Relaxed surfaces of Y4Fe3Al16 (P4/mmm)

Miller indices refer to the conventional cell with roughly a = 6.0 Å, c = 11.2 Å. A slab's termination, or an adsorbate's site, needn't be the most stable one. Unless it was free, the lattice is the bulk crystal's, which may come from another functional.

A (001) slab with O added as an adsorbate (32 Al, 6 Fe, 1 O and 8 Y atoms, net moment 0.4 μB), relaxed in RPBE with the first 36 atoms held:
47
Lattice="6.0886 0 0 0 6.0886 0 0 0 35.9861" pbc="T T F"
Al 0 0 6.475
Y 3.044 0 6.613
Y 0 3.044 6.612
Al 3.044 3.044 6.699
Fe 0 0 8.848
Al 1.687 1.687 8.77
Al 4.402 1.687 8.77
Al 1.687 4.401 8.77
Al 4.402 4.401 8.77
Y 3.044 0 10.978
Y 0 3.044 10.981
Al 3.044 3.044 11.019
Al 0 0 11.225
Al 1.517 1.515 13.171
Al 4.572 1.515 13.171
Al 1.517 4.573 13.171
Al 4.572 4.573 13.171
Fe 3.044 0 14.471
Fe 0 3.044 14.47
Al 1.515 1.517 15.77
Al 4.573 1.517 15.77
Al 1.515 4.572 15.77
Al 4.573 4.572 15.77
Al 0 0 17.716
Al 3.044 3.044 17.922
Y 3.044 0 17.96
Y 0 3.044 17.963
Fe 0 0 20.129
Al 1.687 1.687 20.129
Al 4.402 1.687 20.129
Al 1.687 4.402 20.129
Al 4.402 4.402 20.129
Y 3.044 0 22.294
Y 0 3.044 22.297
Al 3.044 3.044 22.335
Al 0 0 22.541
Al 1.422 1.42 24.452
Al 4.492 1.619 24.503
Al 1.62 4.494 24.503
Al 4.635 4.636 24.493
Fe 3.064 0.054 25.854
Fe 0.053 3.064 25.852
Al 1.923 1.924 26.881
Al 5.033 1.223 27.014
Al 1.223 5.033 27.014
Al 4.606 4.606 27.068
O 5.828 5.828 27.859

A (001) slab with O added as an adsorbate (32 Al, 6 Fe, 1 O and 8 Y atoms, net moment 0.8 μB), relaxed in RPBE with the first 37 atoms held:
47
Lattice="6.0886 0 0 0 6.0886 0 0 0 35.9861" pbc="T T F"
Al 1.439 1.44 6.472
Al 4.649 1.44 6.472
Al 1.439 4.649 6.472
Al 4.649 4.649 6.472
Fe 3.044 0 7.586
Fe 0 3.044 7.588
Al 1.524 1.524 9.029
Al 4.564 1.524 9.029
Al 1.524 4.564 9.029
Al 4.564 4.564 9.029
Al 0 0 10.945
Y 3.044 0 11.192
Y 0 3.044 11.189
Al 3.044 3.044 11.151
Fe 0 0 13.358
Al 1.687 1.687 13.358
Al 4.402 1.687 13.358
Al 1.687 4.402 13.358
Al 4.402 4.402 13.358
Y 3.044 0 15.526
Y 0 3.044 15.523
Al 3.044 3.044 15.564
Al 0 0 15.77
Al 1.515 1.517 17.716
Al 4.573 1.517 17.716
Al 1.515 4.572 17.716
Al 4.573 4.572 17.716
Fe 3.044 0 19.016
Fe 0 3.044 19.016
Al 1.517 1.515 20.315
Al 4.572 1.515 20.315
Al 1.517 4.573 20.315
Al 4.572 4.573 20.315
Al 0 0 22.261
Y 3.044 0 22.508
Y 0 3.044 22.506
Al 3.044 3.044 22.467
Al 1.699 1.698 24.602
Fe 0.011 0.013 24.651
Al 4.404 4.405 24.731
Al 4.377 1.646 24.751
Al 1.644 4.378 24.754
Al 3.128 3.127 26.758
Y 2.608 0.101 27.009
Y 0.102 2.597 27.01
Al 5.719 5.705 27.015
O 0.729 0.72 27.995

A (001) slab (32 Al, 6 Fe and 8 Y atoms, net moment 0.3 μB), relaxed in RPBE with the first 36 atoms held:
46
Lattice="6.0886 0 0 0 6.0886 0 0 0 35.9861" pbc="T T F"
Al 0 0 6.475
Y 3.044 0 6.613
Y 0 3.044 6.612
Al 3.044 3.044 6.699
Fe 0 0 8.848
Al 1.687 1.687 8.77
Al 4.402 1.687 8.77
Al 1.687 4.401 8.77
Al 4.402 4.401 8.77
Y 3.044 0 10.978
Y 0 3.044 10.981
Al 3.044 3.044 11.019
Al 0 0 11.225
Al 1.517 1.515 13.171
Al 4.572 1.515 13.171
Al 1.517 4.573 13.171
Al 4.572 4.573 13.171
Fe 3.044 0 14.471
Fe 0 3.044 14.47
Al 1.515 1.517 15.77
Al 4.573 1.517 15.77
Al 1.515 4.572 15.77
Al 4.573 4.572 15.77
Al 0 0 17.716
Al 3.044 3.044 17.922
Y 3.044 0 17.96
Y 0 3.044 17.963
Fe 0 0 20.129
Al 1.687 1.687 20.129
Al 4.402 1.687 20.129
Al 1.687 4.402 20.129
Al 4.402 4.402 20.129
Y 3.044 0 22.294
Y 0 3.044 22.297
Al 3.044 3.044 22.335
Al 0 0 22.541
Al 1.521 1.518 24.461
Al 4.554 1.531 24.46
Al 1.534 4.557 24.46
Al 4.567 4.571 24.461
Fe 3.044 0 25.894
Fe 0 3.044 25.893
Al 1.435 1.435 27.021
Al 4.674 1.413 27.016
Al 1.414 4.675 27.016
Al 4.656 4.656 27.02

A (001) slab with NH2 added as an adsorbate (32 Al, 6 Fe, 2 H, 1 N and 8 Y atoms, net moment 0.6 μB), relaxed in RPBE with the first 36 atoms held:
49
Lattice="6.0886 0 0 0 6.0886 0 0 0 35.9861" pbc="T T F"
Al 0 0 6.475
Y 3.044 0 6.613
Y 0 3.044 6.612
Al 3.044 3.044 6.699
Fe 0 0 8.848
Al 1.687 1.687 8.77
Al 4.402 1.687 8.77
Al 1.687 4.401 8.77
Al 4.402 4.401 8.77
Y 3.044 0 10.978
Y 0 3.044 10.981
Al 3.044 3.044 11.019
Al 0 0 11.225
Al 1.517 1.515 13.171
Al 4.572 1.515 13.171
Al 1.517 4.573 13.171
Al 4.572 4.573 13.171
Fe 3.044 0 14.471
Fe 0 3.044 14.47
Al 1.515 1.517 15.77
Al 4.573 1.517 15.77
Al 1.515 4.572 15.77
Al 4.573 4.572 15.77
Al 0 0 17.716
Al 3.044 3.044 17.922
Y 3.044 0 17.96
Y 0 3.044 17.963
Fe 0 0 20.129
Al 1.687 1.687 20.129
Al 4.402 1.687 20.129
Al 1.687 4.402 20.129
Al 4.402 4.402 20.129
Y 3.044 0 22.294
Y 0 3.044 22.297
Al 3.044 3.044 22.335
Al 0 0 22.541
Al 1.531 1.544 24.424
Al 4.558 1.544 24.424
Al 1.498 4.565 24.516
Al 4.59 4.565 24.516
Fe 3.044 6.084 25.779
Fe 0 2.994 25.929
Al 1.381 1.265 26.955
Al 4.708 1.265 26.955
Al 1.572 4.477 27.127
Al 4.517 4.477 27.127
N 3.044 4.127 28.487
H 3.044 3.255 29.027
H 3.044 4.9 29.162
